Relaxed structures from a DFT study of a stack of α-In2Se3 (fourfold side down), α-In2Se3 (fourfold side up) and α-In2Se3 (fourfold side down) (bottom to top) in AbBcA BaCcB CaAbC stacking; sites lettered from the bottom, anions in capitals

They can include metastable forms, forms that only their symmetry keeps from distorting, and reference structures, such as a clean host or a free molecule. Many lattices were held, and may come from another functional.

A free-standing sheet (6 In and 9 Se atoms), relaxed in r2SCAN+rVV10:
15
Lattice="3.4881 -2.0138 0 3.4881 2.0138 0 0 0 41" pbc="T T F"
Se 0 0 7.283
In 2.325 0 8.527
Se 2.325 0 11.037
In 4.651 0 12.722
Se 0 0 14.036
Se 2.325 0 17.103
In 0 0 18.418
Se 4.651 0 20.101
In 4.651 0 22.612
Se 2.325 0 23.855
Se 4.651 0 26.986
In 0 0 28.228
Se 0 0 30.737
In 2.325 0 32.424
Se 4.651 0 33.737

A free-standing sheet (6 In and 9 Se atoms), relaxed in rev-vdW-DF2:
15
Lattice="3.5131 -2.0283 0 3.5131 2.0283 0 0 0 41" pbc="T T F"
Se 0 0 7.299
In 2.342 0 8.566
Se 2.342 0 11.106
In 4.684 0 12.788
Se 0 0 14.127
Se 2.342 0 17.05
In 0 0 18.393
Se 4.684 0 20.071
In 4.684 0 22.613
Se 2.342 0 23.881
Se 4.684 0 26.909
In 0 0 28.176
Se 0 0 30.715
In 2.342 0 32.398
Se 4.684 0 33.734

A free-standing sheet (6 In and 9 Se atoms), relaxed in optB86b-vdW:
15
Lattice="3.505 -2.0236 0 3.505 2.0236 0 0 0 41" pbc="T T F"
Se 0 0 7.293
In 2.337 0 8.563
Se 2.337 0 11.1
In 4.673 0 12.783
Se 0 0 14.124
Se 2.337 0 17.05
In 0 0 18.395
Se 4.673 0 20.073
In 4.673 0 22.613
Se 2.337 0 23.885
Se 4.673 0 26.91
In 0 0 28.181
Se 0 0 30.717
In 2.337 0 32.4
Se 4.673 0 33.739

A free-standing sheet (6 In and 9 Se atoms), relaxed in LDA:
15
Lattice="3.4482 -1.9908 0 3.4482 1.9908 0 0 0 41" pbc="T T F"
Se 0 0 7.609
In 2.299 0 8.855
Se 2.299 0 11.354
In 4.598 0 12.998
Se 0 0 14.32
Se 2.299 0 17.106
In 0 0 18.432
Se 4.598 0 20.073
In 4.598 0 22.575
Se 2.299 0 23.826
Se 4.598 0 26.715
In 0 0 27.964
Se 0 0 30.463
In 2.299 0 32.109
Se 4.598 0 33.423
